Relaxed point defects in Li2ZnSiTeSe3 (Pmn21)

Each is one defect in a periodic cell, named by the atoms that it adds and removes. Nearby atoms may have rearranged, and its site needn't be the most stable one. Unless it was free, the lattice is the bulk crystal's, which may come from another functional.

One Se vacancy (Li12Se17Si6Te6Zn6, charge +2), relaxed in r2SCAN+rVV10:
47
Lattice="0 7.1636 -6.7595 7.8129 0 -6.7595 -7.8129 -7.1636 -6.7595" pbc="T T T"
Se -0.089 0.943 -17.824
Si -0.019 -1.161 -17.024
Li 1.652 2.432 -16.995
Te 0.169 -1.192 -14.522
Se -3.88 -0.926 -14.394
Si -4.082 1.194 -13.629
Zn -0.072 -6.111 -13.532
Li -2.022 -2.406 -13.489
Li 2.182 -2.497 -13.288
Zn -0.824 0.789 -13.329
Li 5.722 4.769 -13.348
Te -3.963 -5.842 -11.152
Te 3.909 1.304 -11.234
Se -0.005 0.931 -11.061
Te -3.95 1.277 -11.117
Se -1.823 -2.359 -10.956
Se -5.976 -2.363 -10.913
Se 1.883 4.849 -10.939
Se 5.925 4.835 -10.868
Se 1.9 -2.333 -10.82
Zn -3.887 -1.158 -10.286
Si -0.003 -1.182 -10.224
Li -1.826 -4.74 -10.08
Zn 3.953 -1.084 -10.118
Li -1.771 2.437 -10.124
Li 1.671 2.521 -10.103
Zn 3.904 6.121 -10.11
Li -6.109 -4.724 -10.036
Li 6.044 2.456 -10.041
Te 0.05 5.837 -7.754
Te -0.052 -1.32 -7.727
Se -4.02 -0.859 -7.749
Se 4.017 -0.919 -7.678
Se -2.257 -4.764 -7.589
Se 2.124 2.337 -7.64
Se -1.824 2.38 -7.583
Se 5.802 2.374 -7.56
Se -5.912 -4.798 -7.531
Si 3.971 1.204 -6.88
Li -2.232 -2.425 -6.663
Si -3.146 0.849 -6.715
Zn 0.259 1.063 -6.721
Li 2.204 4.69 -6.659
Li 2.178 -2.072 -6.602
Se -0.024 0.95 -4.285
Se -1.861 -2.327 -4.179
Si 0.01 -1.17 -3.482

One Se vacancy (Li12Se17Si6Te6Zn6, charge -2), relaxed in r2SCAN+rVV10:
47
Lattice="0 7.1636 -6.7595 7.8129 0 -6.7595 -7.8129 -7.1636 -6.7595" pbc="T T T"
Li 1.413 1.945 -17.152
Si 0.072 -0.836 -16.86
Se -3.893 -0.973 -14.463
Te 0.032 -1.614 -14.367
Se -1.807 2.136 -14.428
Se 1.986 2.184 -14.418
Si -3.793 1.184 -13.764
Si 3.878 1.142 -13.666
Zn 0.073 0.785 -13.479
Li 5.791 4.889 -13.45
Li -2.234 -2.474 -13.336
Li 2.271 -2.448 -13.288
Zn -0.049 -5.504 -12.751
Te -3.828 -5.885 -11.195
Te -3.938 1.281 -11.229
Te 3.9 1.253 -11.159
Se -0.017 0.867 -10.99
Se -5.965 -2.245 -10.944
Se 1.842 4.839 -10.894
Se 6.061 4.967 -10.948
Se 1.854 -2.487 -10.792
Se -1.864 -2.431 -10.832
Li -1.442 -5.024 -10.382
Si -0.003 -1.257 -10.186
Zn -3.92 -1.135 -10.178
Li 6.043 2.557 -10.151
Zn 3.973 6.028 -10.184
Li -5.953 -4.629 -10.123
Zn 3.875 -1.144 -10.109
Li -1.812 2.423 -10.056
Li 1.746 2.433 -10.043
Se -5.455 -4.649 -7.683
Te -0.029 -1.304 -7.683
Se -3.846 -0.978 -7.669
Se 3.83 -0.947 -7.651
Se 5.489 2.469 -7.721
Te -0.012 6.32 -7.703
Se -2.104 2.394 -7.539
Se 1.871 2.361 -7.527
Si 3.806 1.23 -6.942
Li -2.128 -2.638 -6.714
Li 2.115 -2.558 -6.683
Zn -0.096 1.105 -6.738
Li 1.996 4.84 -6.71
Se 0.025 1.004 -4.297
Se -1.839 -2.313 -4.134
Si 0.007 -1.096 -3.397

One Se vacancy (Li12Se17Si6Te6Zn6, charge +1, atomic moments summing to 0.5 μB), loosely relaxed in r2SCAN+rVV10:
47
Lattice="0 7.1636 -6.7595 7.8129 0 -6.7595 -7.8129 -7.1636 -6.7595" pbc="T T T"
Se -0.089 0.925 -17.802
Si -0.035 -1.192 -17.016
Li 1.683 2.43 -17.022
Te 0.116 -1.263 -14.512
Se -3.885 -0.925 -14.418
Si -4.053 1.19 -13.626
Zn -0.037 -6.113 -13.518
Li -2.074 -2.422 -13.46
Li 5.72 4.684 -13.385
Li 2.224 -2.469 -13.289
Zn -0.787 0.768 -13.339
Te 3.827 1.355 -11.325
Te -3.969 -5.847 -11.141
Se -0.043 0.93 -11.061
Te -3.942 1.224 -11.125
Se -5.992 -2.37 -10.927
Se -1.832 -2.375 -10.938
Se 1.848 4.845 -10.945
Se 5.911 4.813 -10.885
Se 1.905 -2.315 -10.8
Zn -3.893 -1.192 -10.152
Si -0.009 -1.186 -10.234
Li -1.828 -4.751 -10.063
Zn 3.946 -0.924 -10.119
Li 5.938 2.388 -10.054
Li -1.8 2.458 -10.084
Li 1.688 2.49 -10.106
Zn 3.89 6.095 -10.139
Li -6.128 -4.718 -10.027
Te 0.024 5.854 -7.784
Te -0.073 -1.241 -7.732
Se 4.009 -0.91 -7.66
Se -4.125 -0.825 -7.749
Se -2.219 -4.763 -7.565
Se -1.804 2.358 -7.592
Se 2.203 2.402 -7.644
Se -5.885 -4.792 -7.514
Se 5.845 2.37 -7.543
Si 4.002 1.213 -6.873
Zn 0.264 1.22 -6.8
Li -2.312 -2.352 -6.718
Li 2.18 4.741 -6.667
Li 2.151 -2.066 -6.606
Si -2.702 0.517 -6.566
Se -0.034 0.982 -4.321
Se -1.904 -2.29 -4.186
Si -0.023 -1.141 -3.519

One Te vacancy (Li12Se18Si6Te5Zn6, charge +2), loosely relaxed in r2SCAN+rVV10:
47
Lattice="0 7.1636 -6.7595 7.8129 0 -6.7595 -7.8129 -7.1636 -6.7595" pbc="T T T"
Se -0.011 0.887 -17.805
Si -0.004 -1.233 -17.027
Li 1.731 2.343 -16.896
Te 0.051 -1.367 -14.512
Se -3.857 -0.966 -14.405
Se 2.087 2.294 -14.408
Zn 0.014 1.086 -13.731
Si -3.893 1.167 -13.654
Si 3.95 1.169 -13.63
Zn 0.006 -6.098 -13.516
Li 5.55 4.785 -13.46
Li -2.14 -2.485 -13.367
Li 2.283 -2.438 -13.436
Li 2.104 4.605 -13.378
Se -0.002 0.977 -11.197
Te -3.866 1.324 -11.154
Te -3.964 -5.916 -11.106
Te 3.9 1.332 -11.144
Se -5.932 -2.372 -10.933
Si 0.012 -1.18 -10.908
Se 1.845 4.808 -10.92
Se 5.95 4.785 -10.945
Se 1.879 -2.342 -10.815
Se -1.853 -2.327 -10.742
Li -1.766 -4.837 -10.126
Zn -4.047 -0.999 -10.11
Zn 4.011 -1.004 -10.116
Li 1.743 2.435 -10.057
Li -1.748 2.463 -10.066
Zn 3.927 6.028 -10.116
Li -6.047 -4.708 -9.977
Li 6.004 2.47 -9.965
Se -3.707 -0.96 -7.658
Se 3.687 -0.962 -7.675
Te -0.052 5.845 -7.737
Se -2.028 -4.823 -7.627
Se -2.018 2.367 -7.568
Se 2.016 2.36 -7.558
Se -5.773 -4.822 -7.504
Se 5.729 2.294 -7.493
Si 3.861 1.15 -6.826
Li -2.037 -2.502 -6.651
Li 2.152 4.772 -6.687
Zn 0.007 1.623 -6.452
Se -1.847 -2.317 -4.182
Se -0.034 0.978 -4.154
Si 0.011 -1.185 -3.455

One Te vacancy (Li12Se18Si6Te5Zn6, charge -2), loosely relaxed in r2SCAN+rVV10:
47
Lattice="0 7.1636 -6.7595 7.8129 0 -6.7595 -7.8129 -7.1636 -6.7595" pbc="T T T"
Se -0.001 0.973 -17.783
Si 0.008 -1.164 -17.01
Li 1.788 2.551 -16.902
Te 0.045 -1.254 -14.514
Se -3.882 -0.926 -14.409
Se 2.082 2.384 -14.401
Si 3.963 1.213 -13.683
Si -3.873 1.214 -13.624
Zn 0.034 1.191 -13.594
Zn 0 -6.091 -13.506
Li 5.579 4.599 -13.483
Li -2.104 -2.442 -13.402
Li 2.23 -2.407 -13.371
Se -0.03 1.116 -11.202
Te 3.88 1.339 -11.169
Te -3.897 -5.867 -11.148
Te -3.904 1.279 -11.132
Se -5.947 -2.34 -10.938
Se -1.827 -2.27 -10.913
Se 1.817 -2.226 -10.893
Se 1.841 4.849 -10.876
Se 5.945 4.848 -10.925
Zn 3.854 -1.073 -10.157
Li -1.784 -4.64 -10.104
Zn -3.854 -1.143 -10.14
Li 1.717 2.45 -10.062
Li 6.043 2.424 -10.061
Li -1.761 2.489 -10.054
Zn 3.876 6.085 -10.135
Li -6.068 -4.741 -10.042
Si -0.023 -0.896 -9.969
Te -0.035 5.83 -7.673
Se -2.054 -4.723 -7.589
Se -3.781 -0.971 -7.647
Se 3.795 -1.003 -7.645
Se -1.943 2.216 -7.551
Se 1.959 2.183 -7.562
Se -5.769 -4.812 -7.525
Se 5.753 2.296 -7.549
Zn 0.073 -0.153 -6.997
Si 3.846 1.154 -6.904
Li -1.736 -2.156 -6.674
Li 1.771 -2.244 -6.686
Li 2.15 4.597 -6.723
Se -0.007 0.974 -4.215
Se -1.87 -2.276 -4.129
Si -0.016 -1.092 -3.416

One Te vacancy (Li12Se18Si6Te5Zn6, charge +1, atomic moments summing to 0.6 μB), loosely relaxed in r2SCAN+rVV10:
47
Lattice="0 7.1636 -6.7595 7.8129 0 -6.7595 -7.8129 -7.1636 -6.7595" pbc="T T T"
Se -0.019 0.919 -17.827
Si 0.001 -1.189 -16.99
Li 1.74 2.368 -16.917
Te 0.039 -1.352 -14.361
Se -3.856 -0.978 -14.406
Se 2.091 2.286 -14.418
Zn 0.007 1.149 -13.597
Si -3.89 1.157 -13.646
Si 3.942 1.169 -13.624
Zn 0.013 -6.07 -13.525
Li 2.108 4.599 -13.401
Li 5.554 4.798 -13.45
Li -2.183 -2.507 -13.257
Li 2.303 -2.46 -13.309
Si 0.013 -1.254 -11.424
Te -3.878 1.292 -11.155
Te -3.964 -5.93 -11.1
Se 0.005 0.98 -11.142
Te 3.918 1.338 -11.139
Se -5.931 -2.351 -10.897
Se 1.843 4.796 -10.925
Se 5.961 4.794 -10.933
Se 1.902 -2.363 -10.753
Se -1.858 -2.359 -10.714
Zn 3.921 -1.034 -10.154
Li -1.777 -4.802 -10.144
Zn -3.934 -1.064 -10.136
Li -1.745 2.444 -10.103
Li 1.732 2.403 -10.061
Zn 3.929 6.01 -10.114
Li -6.034 -4.686 -9.986
Li 6.017 2.477 -9.972
Se 3.694 -0.948 -7.675
Te -0.048 5.863 -7.744
Se -2.045 -4.835 -7.644
Se -3.727 -0.956 -7.645
Se -2.027 2.381 -7.574
Se -5.758 -4.816 -7.514
Se 5.719 2.306 -7.5
Se 2.024 2.383 -7.544
Si 3.863 1.151 -6.818
Li -2.049 -2.509 -6.674
Li 2.146 4.793 -6.646
Zn -0.002 1.632 -6.469
Se -1.858 -2.306 -4.192
Se -0.017 0.979 -4.163
Si 0.003 -1.193 -3.471

One Te vacancy (Li12Se18Si6Te5Zn6, charge -1, atomic moments summing to 0.5 μB), loosely relaxed in r2SCAN+rVV10:
47
Lattice="0 7.1636 -6.7595 7.8129 0 -6.7595 -7.8129 -7.1636 -6.7595" pbc="T T T"
Se -0.01 0.952 -17.78
Si 0.008 -1.185 -17.006
Li 1.746 2.52 -16.842
Te 0.026 -1.281 -14.498
Se -3.887 -0.947 -14.403
Se 2.102 2.361 -14.353
Zn 0.025 1.147 -13.593
Si -3.904 1.192 -13.619
Si 3.962 1.163 -13.643
Zn -0.01 -6.06 -13.506
Li 5.667 4.563 -13.485
Li -2.105 -2.401 -13.267
Li 2.157 -2.424 -13.24
Se -0.019 1.147 -11.168
Te -3.888 -5.847 -11.131
Te -3.94 1.279 -11.124
Te 3.914 1.342 -11.138
Se -5.946 -2.361 -10.934
Se 1.862 4.845 -10.93
Se 5.957 4.825 -10.931
Se -1.776 -2.194 -10.708
Se 1.778 -2.177 -10.695
Li -6.122 -4.795 -10.09
Li -1.757 -4.651 -10.058
Zn -3.917 -1.122 -10.082
Zn 3.913 -1.053 -10.116
Li 6.13 2.386 -10.092
Li -1.804 2.498 -10.093
Li 1.758 2.488 -10.082
Zn 3.901 6.08 -10.141
Si -0.007 -0.799 -9.928
Te -0.028 5.881 -7.745
Se -2.056 -4.764 -7.56
Se -3.851 -1.01 -7.588
Se 3.859 -1.013 -7.615
Se -1.917 2.129 -7.598
Se 1.939 2.121 -7.588
Se -5.782 -4.795 -7.531
Zn 0.029 0.186 -7.466
Se 5.733 2.346 -7.539
Si 3.872 1.14 -6.879
Li 1.836 -2.259 -6.725
Li -1.801 -2.208 -6.722
Li 2.107 4.605 -6.736
Se 0.002 0.896 -4.451
Se -1.87 -2.298 -4.175
Si -0.004 -1.108 -3.497

One Li vacancy (Li11Se18Si6Te6Zn6, charge -1), loosely relaxed in r2SCAN+rVV10:
47
Lattice="0 7.1636 -6.7595 7.8129 0 -6.7595 -7.8129 -7.1636 -6.7595" pbc="T T T"
Se 0.085 0.955 -17.754
Si -0.001 -1.158 -17.021
Te 0 -1.299 -14.515
Se -3.889 -0.957 -14.403
Se 2.084 2.309 -14.445
Zn 0.082 1.117 -13.566
Si -3.885 1.176 -13.59
Si 3.88 1.172 -13.643
Zn 0.057 -6.069 -13.441
Li 2.145 -2.452 -13.395
Li -2.129 -2.45 -13.426
Li 5.67 4.713 -13.438
Te -3.855 -5.88 -11.12
Se -0.041 0.982 -11.069
Te 3.895 1.272 -11.134
Te -4.079 1.378 -11.13
Se 1.813 -2.415 -10.887
Se -5.945 -2.346 -10.925
Se -1.887 -2.275 -10.923
Se 1.857 4.826 -10.934
Se 5.943 4.813 -10.925
Si 0.018 -1.149 -10.275
Zn 3.81 -1.132 -10.163
Li -6.027 -4.727 -10.071
Li -1.669 -4.688 -10.071
Zn -3.92 -0.998 -10.141
Li -1.86 2.404 -10.086
Li 1.735 2.432 -10.06
Zn 3.907 6.06 -10.117
Li 6.038 2.428 -10.046
Te 0.009 -1.267 -7.76
Se -3.895 -0.967 -7.65
Se 3.902 -0.965 -7.661
Te 0.003 5.881 -7.746
Se -5.748 -4.829 -7.583
Se -2.025 -4.838 -7.553
Se -2.045 2.33 -7.55
Se 2.062 2.341 -7.541
Se 5.787 2.315 -7.534
Si 3.922 1.154 -6.86
Zn 0 1.104 -6.761
Li -2.122 -2.452 -6.686
Li 2.136 -2.51 -6.711
Li 2.158 4.732 -6.664
Se 0.003 0.955 -4.279
Se -1.875 -2.328 -4.164
Si -0.011 -1.172 -3.486

One Zn vacancy (Li12Se18Si6Te6Zn5, charge -2), loosely relaxed in r2SCAN+rVV10:
47
Lattice="0 7.1636 -6.7595 7.8129 0 -6.7595 -7.8129 -7.1636 -6.7595" pbc="T T T"
Se 0 0.849 -17.885
Si 0.012 -1.163 -17
Li 1.715 2.292 -16.869
Te 0.029 -1.434 -14.482
Se -3.881 -0.929 -14.425
Se -1.837 2.244 -14.309
Se 2.049 2.308 -14.318
Si -3.814 1.231 -13.696
Si 3.924 1.187 -13.636
Zn 0.094 0.948 -13.509
Li 5.843 4.917 -13.487
Li -2.2 -2.457 -13.41
Li 2.235 -2.404 -13.362
Te -3.958 -5.884 -11.154
Te -3.861 1.258 -11.164
Te 3.9 1.25 -11.136
Se 0.021 0.889 -11.015
Se -5.952 -2.388 -10.946
Se -1.858 -2.392 -10.892
Se 1.864 -2.401 -10.865
Se 1.843 4.815 -10.894
Se 5.96 4.804 -10.93
Si -0.004 -1.227 -10.204
Zn -3.941 -1.136 -10.171
Li -1.716 -4.862 -10.101
Zn 3.912 -1.137 -10.083
Zn 3.92 6.055 -10.14
Li -6.079 -4.766 -10.004
Li -1.754 2.42 -10.048
Li 1.763 2.439 -10.036
Li 6.024 2.426 -10.02
Te 0.001 6.369 -7.762
Te -0.032 -1.302 -7.705
Se -3.868 -0.93 -7.671
Se -5.464 -4.63 -7.611
Se 3.848 -0.929 -7.632
Se 5.551 2.435 -7.601
Se -2.065 2.41 -7.539
Se 1.883 2.361 -7.539
Si 3.824 1.255 -6.907
Li 1.964 4.851 -6.764
Li -2.167 -2.547 -6.674
Zn -0.068 1.109 -6.748
Li 2.137 -2.459 -6.639
Se -0.04 0.949 -4.325
Se -1.857 -2.35 -4.138
Si -0.006 -1.143 -3.39

One Zn vacancy (Li12Se18Si6Te6Zn5, charge -1, atomic moments summing to 0.6 μB), loosely relaxed in r2SCAN+rVV10:
47
Lattice="0 7.1636 -6.7595 7.8129 0 -6.7595 -7.8129 -7.1636 -6.7595" pbc="T T T"
Se -0.029 0.839 -17.926
Si -0.01 -1.158 -16.993
Li 1.679 2.297 -16.856
Te -0.054 -1.415 -14.48
Se -4.036 -0.913 -14.439
Se -1.855 2.235 -14.297
Se 2.049 2.306 -14.31
Si -3.845 1.262 -13.681
Si 3.929 1.18 -13.644
Zn 0.095 0.96 -13.497
Li 5.945 4.854 -13.455
Li -2.305 -2.457 -13.403
Li 2.187 -2.375 -13.355
Te -3.941 -5.89 -11.16
Te -3.895 1.256 -11.164
Te 3.928 1.251 -11.146
Se 0.016 0.887 -11.015
Se -5.967 -2.385 -10.911
Se -1.86 -2.391 -10.89
Se 1.865 -2.407 -10.863
Se 5.954 4.786 -10.922
Se 1.839 4.809 -10.85
Si 0 -1.229 -10.211
Zn -3.931 -1.136 -10.16
Zn 3.927 6.049 -10.159
Li -1.709 -4.836 -10.076
Zn 3.891 -1.131 -10.095
Li -1.767 2.399 -10.065
Li 1.772 2.405 -10.059
Li -6.057 -4.743 -9.998
Li 6.044 2.429 -10.019
Te 0.06 6.557 -7.785
Te 0.007 -1.325 -7.711
Se -3.874 -0.941 -7.666
Se -5.481 -4.596 -7.616
Se 3.967 -0.953 -7.632
Se 1.918 2.324 -7.567
Se -2.049 2.39 -7.559
Se 5.608 2.409 -7.589
Si 3.86 1.239 -6.906
Zn -0.061 1.086 -6.801
Li -2.154 -2.547 -6.658
Li 1.898 4.751 -6.681
Li 2.192 -2.472 -6.619
Se -0.004 0.987 -4.367
Se -1.85 -2.345 -4.099
Si -0.006 -1.103 -3.48

One Si vacancy (Li12Se18Si5Te6Zn6, charge -4), loosely relaxed in r2SCAN+rVV10:
47
Lattice="0 7.1636 -6.7595 7.8129 0 -6.7595 -7.8129 -7.1636 -6.7595" pbc="T T T"
Se -0.089 1.066 -17.768
Si -0.138 -1.059 -16.917
Se -3.855 -0.854 -14.464
Te 0.019 -0.95 -14.451
Se 2.155 2.532 -14.338
Li 2.194 -2.349 -13.552
Si -3.93 1.269 -13.65
Si 3.935 1.25 -13.647
Zn 0.035 -6.099 -13.468
Li -2.021 -2.376 -13.544
Li 5.754 4.673 -13.417
Zn 0 1.525 -13.291
Li -5.152 -2.59 -13.099
Se -2.796 -2.763 -11.341
Se 2.131 -2.378 -11.181
Te -3.988 1.335 -11.162
Te -3.905 -6.102 -11.124
Se -0.082 0.905 -11.078
Te 3.936 1.345 -11.128
Se -6.13 -2.202 -10.826
Se 1.842 4.644 -10.828
Se 5.894 4.782 -10.847
Li -5.956 -4.659 -10.168
Zn 3.789 -1.126 -10.206
Zn -3.856 -1.039 -10.209
Li -1.92 -4.589 -10.057
Li 1.757 -4.472 -10.091
Li -1.707 2.385 -10.141
Li 6.136 2.356 -10.091
Zn 3.812 5.892 -10.137
Li 1.622 2.195 -10.034
Te -0.014 -1.503 -7.969
Se 3.973 -1.006 -7.669
Se -3.837 -0.848 -7.722
Se -5.84 -4.81 -7.632
Se -2.166 -4.603 -7.552
Se 5.822 2.256 -7.593
Te 0.195 5.793 -7.598
Se -1.933 2.283 -7.529
Se 2.086 2.257 -7.473
Si 3.953 1.096 -6.858
Zn 0.01 0.691 -6.815
Li 2.046 -2.287 -6.59
Li -2.07 -2.253 -6.515
Se 0.087 0.858 -4.253
Se -1.829 -2.293 -4.011
Si 0.059 -1.238 -3.361

One Si vacancy (Li12Se18Si5Te6Zn6, charge -3, atomic moments summing to 0.6 μB), loosely relaxed in r2SCAN+rVV10:
47
Lattice="0 7.1636 -6.7595 7.8129 0 -6.7595 -7.8129 -7.1636 -6.7595" pbc="T T T"
Se -0.12 1.046 -17.792
Si -0.16 -1.069 -16.926
Li 1.731 2.478 -16.777
Te -0.02 -0.97 -14.459
Se -3.895 -0.81 -14.48
Se 2.173 2.457 -14.305
Li -2.061 -2.364 -13.565
Si 3.959 1.199 -13.611
Si -3.916 1.299 -13.649
Zn 0.047 -6.102 -13.497
Li 5.783 4.66 -13.399
Li 2.061 -2.288 -13.267
Zn -0.008 1.47 -13.315
Li -5.041 -2.608 -13.036
Se -2.793 -2.686 -11.332
Te -3.955 1.359 -11.152
Te -3.932 -6.052 -11.127
Se -0.07 0.913 -11.09
Te 3.935 1.271 -11.104
Se 1.824 4.677 -10.901
Se 1.936 -2.365 -10.752
Se -6.15 -2.202 -10.838
Se 5.866 4.789 -10.841
Zn -3.945 -1.044 -10.156
Zn 3.786 5.936 -10.159
Li -5.997 -4.644 -10.117
Li -1.927 -4.565 -10.104
Zn 3.889 -1.184 -10.134
Li 1.637 2.248 -10.098
Li -1.679 2.38 -10.124
Li 6.128 2.353 -10.114
Te 0.068 -1.441 -8.216
Te 0.191 5.801 -7.666
Se -5.825 -4.723 -7.552
Se -2.126 -4.623 -7.592
Se 4.003 -1.008 -7.626
Se -3.87 -0.931 -7.643
Se 5.838 2.271 -7.602
Se -1.932 2.259 -7.528
Se 2.13 2.303 -7.526
Zn 0.123 0.783 -6.929
Si 3.979 1.118 -6.86
Li 2.035 -2.316 -6.661
Li -1.966 -2.273 -6.649
Se 0.076 0.857 -4.346
Se -1.823 -2.334 -4.117
Si 0.04 -1.222 -3.421

One interstitial Se atom (Li12Se19Si6Te6Zn6, charge -2), loosely relaxed in r2SCAN+rVV10:
49
Lattice="0 7.1636 -6.7595 7.8129 0 -6.7595 -7.8129 -7.1636 -6.7595" pbc="T T T"
Se -0.042 0.804 -17.769
Si -0.066 -1.297 -17.065
Te -0.035 -1.383 -14.596
Se -3.812 -1.015 -14.38
Se 2.032 2.365 -14.324
Si -3.912 1.14 -13.665
Zn 0.003 1.011 -13.595
Si 3.877 1.21 -13.577
Zn 0.035 -6.027 -13.451
Li 5.783 4.614 -13.481
Li 2.019 -2.618 -13.085
Li -2.073 -2.533 -13.096
Se -0.03 -3.417 -11.772
Te -4.084 1.49 -11.182
Te -3.824 -5.927 -11.067
Se -0.029 0.765 -11.149
Te 4.013 1.532 -11.096
Se 5.905 4.69 -10.969
Se -5.978 -2.367 -10.947
Se 1.946 4.728 -10.909
Se -2.458 -2.004 -10.677
Se 2.397 -1.998 -10.683
Si -0.036 -1.493 -10.483
Li -5.995 -4.745 -10.162
Li -1.764 -4.42 -10.191
Li 1.638 -4.375 -10.159
Li -1.772 2.312 -10.189
Li 1.684 2.255 -10.062
Zn 3.957 5.987 -10.099
Zn 4.256 -0.804 -9.995
Li 6.231 2.398 -10.016
Zn -4.295 -0.78 -9.932
Te -0.053 -1.469 -7.869
Te 0.086 5.897 -7.753
Se -5.747 -4.871 -7.682
Se -2.049 -4.86 -7.589
Se -2.026 2.236 -7.638
Se 5.736 2.323 -7.562
Se 4.016 -0.969 -7.544
Se -4.099 -0.915 -7.478
Se 2.043 2.248 -7.525
Zn 0 0.913 -6.874
Si 3.946 1.137 -6.794
Li -2.234 -2.451 -6.687
Li 2.137 -2.421 -6.702
Li 2.212 4.674 -6.673
Se 0.074 0.875 -4.367
Se -1.757 -2.319 -4.143
Si 0.119 -1.221 -3.5

One interstitial Se atom (Li12Se19Si6Te6Zn6, charge -1, atomic moments summing to 0.7 μB), relaxed in r2SCAN+rVV10:
49
Lattice="0 7.1636 -6.7595 7.8129 0 -6.7595 -7.8129 -7.1636 -6.7595" pbc="T T T"
Se -0.062 0.834 -17.778
Si -0.103 -1.278 -17.07
Te -0.042 -1.355 -14.593
Se -3.861 -0.986 -14.404
Se 2.04 2.342 -14.304
Zn -0.006 1.029 -13.59
Si -3.933 1.143 -13.632
Si 3.895 1.183 -13.59
Zn 0.009 -6.068 -13.474
Li 5.757 4.623 -13.482
Li -2.119 -2.458 -13.225
Li 2.069 -2.502 -13.183
Se -0.022 -3.3 -11.655
Te -3.857 -5.899 -11.09
Se 0.014 0.804 -11.137
Te -4.033 1.408 -11.134
Te 3.996 1.431 -11.1
Se -6.036 -2.394 -10.96
Se 5.869 4.72 -10.967
Se 1.965 4.746 -10.936
Se -2.407 -2.008 -10.773
Se 2.387 -2.077 -10.699
Si -0.006 -1.388 -10.403
Li -6.027 -4.76 -10.089
Li -1.797 -4.472 -10.109
Li 1.665 -4.487 -10.086
Li -1.745 2.305 -10.144
Li 1.72 2.308 -10.065
Zn 3.934 6.029 -10.118
Zn -4.356 -0.888 -9.965
Zn 4.34 -0.904 -10.045
Li 6.187 2.412 -10.021
Te -0.041 -1.455 -7.845
Te 0.074 5.871 -7.765
Se -2.07 -4.858 -7.555
Se -5.774 -4.837 -7.594
Se 4.014 -0.954 -7.596
Se -2.023 2.24 -7.618
Se -4.043 -0.946 -7.53
Se 2.042 2.261 -7.544
Se 5.757 2.342 -7.542
Zn 0.013 0.941 -6.844
Si 3.939 1.153 -6.821
Li -2.215 -2.465 -6.688
Li 2.171 -2.427 -6.725
Li 2.202 4.666 -6.683
Se 0.057 0.877 -4.35
Se -1.704 -2.379 -4.172
Si 0.138 -1.224 -3.508

One interstitial Te atom (Li12Se18Si6Te7Zn6, charge -2), relaxed in r2SCAN+rVV10:
49
Lattice="0 7.1636 -6.7595 7.8129 0 -6.7595 -7.8129 -7.1636 -6.7595" pbc="T T T"
Se 0.033 0.927 -17.755
Si -0.084 -1.185 -17.042
Li 1.704 2.269 -16.437
Te 0.149 -1.266 -14.56
Se -3.76 -0.87 -14.385
Se 2.069 2.275 -13.996
Si -3.886 1.33 -13.792
Zn -0.05 1.117 -13.453
Zn 0.072 -5.999 -13.436
Li -1.935 -2.421 -13.437
Li 5.746 4.672 -13.402
Si 3.839 0.858 -13.272
Te 2.977 -1.289 -12.119
Te -4.018 1.732 -11.348
Te -3.744 -5.91 -11.083
Se -2.465 -2.145 -11.074
Se 0.682 -3.1 -11.027
Se -6.068 -2.337 -11.033
Se -0.126 0.803 -10.982
Se 5.916 4.785 -10.889
Te 4.089 1.802 -10.762
Se 1.98 4.754 -10.78
Zn -4.31 -0.673 -10.571
Li -5.967 -4.764 -10.304
Li -1.567 -4.402 -10.26
Si -0.484 -1.362 -10.266
Zn 3.948 6.045 -10.073
Zn 4.334 -0.681 -10.012
Li 1.666 2.28 -9.912
Li 6.366 2.528 -9.881
Li -1.832 2.301 -9.827
Se -3.605 -0.623 -8.325
Se -5.805 -4.853 -7.822
Li -5.238 -2.4 -7.801
Te -0.041 -1.405 -7.766
Se -2.002 -4.704 -7.669
Se 3.945 -0.971 -7.6
Te 0.106 5.914 -7.626
Se 5.816 2.354 -7.456
Se 2.034 2.281 -7.401
Se -2.083 2.272 -7.305
Zn -0.086 0.989 -6.761
Si 3.95 1.15 -6.804
Li 2.289 4.724 -6.739
Li 2.153 -2.47 -6.573
Li -2.405 -2.276 -6.572
Se 0.056 0.875 -4.266
Se -1.655 -2.352 -3.982
Si 0.164 -1.198 -3.366

One interstitial Te atom (Li12Se18Si6Te7Zn6, charge -1, atomic moments summing to 0.6 μB), loosely relaxed in r2SCAN+rVV10:
49
Lattice="0 7.1636 -6.7595 7.8129 0 -6.7595 -7.8129 -7.1636 -6.7595" pbc="T T T"
Se -0.007 0.968 -17.784
Si -0.109 -1.145 -17.038
Li 1.678 2.302 -16.506
Te 0.138 -1.258 -14.565
Se -3.754 -0.903 -14.355
Se 2.036 2.304 -14.051
Si -3.901 1.284 -13.745
Zn 0.04 -6.004 -13.481
Li -1.933 -2.422 -13.357
Si 3.852 1.005 -13.352
Zn -0.06 1.099 -13.443
Li 5.76 4.731 -13.401
Te 2.834 -1.404 -12.058
Te -4.008 1.683 -11.285
Te -3.801 -5.926 -11.1
Se 0.737 -2.998 -11.131
Se -6.064 -2.295 -10.988
Se -0.129 0.826 -10.972
Se -2.443 -2.198 -10.943
Te 4.128 1.696 -10.85
Se 5.907 4.803 -10.894
Se 1.983 4.748 -10.808
Zn -4.292 -0.697 -10.443
Li -5.982 -4.746 -10.276
Li -1.686 -4.509 -10.18
Si -0.472 -1.313 -10.226
Zn 3.934 6.039 -10.051
Zn 4.329 -0.779 -10.041
Li 1.708 2.276 -9.959
Li -1.808 2.381 -9.861
Li 6.384 2.537 -9.91
Se -3.501 -0.642 -8.176
Se -5.794 -4.864 -7.786
Li -5.236 -2.409 -7.849
Te 0.001 -1.409 -7.753
Te 0.117 5.912 -7.656
Se -2.016 -4.741 -7.623
Se 3.964 -0.966 -7.629
Se 2.032 2.285 -7.452
Se 5.79 2.369 -7.484
Se -2.074 2.35 -7.354
Zn -0.085 1.013 -6.782
Si 3.937 1.152 -6.827
Li 2.276 4.707 -6.711
Li -2.346 -2.368 -6.557
Li 2.211 -2.449 -6.585
Se 0.071 0.884 -4.291
Se -1.655 -2.339 -4.042
Si 0.172 -1.191 -3.398
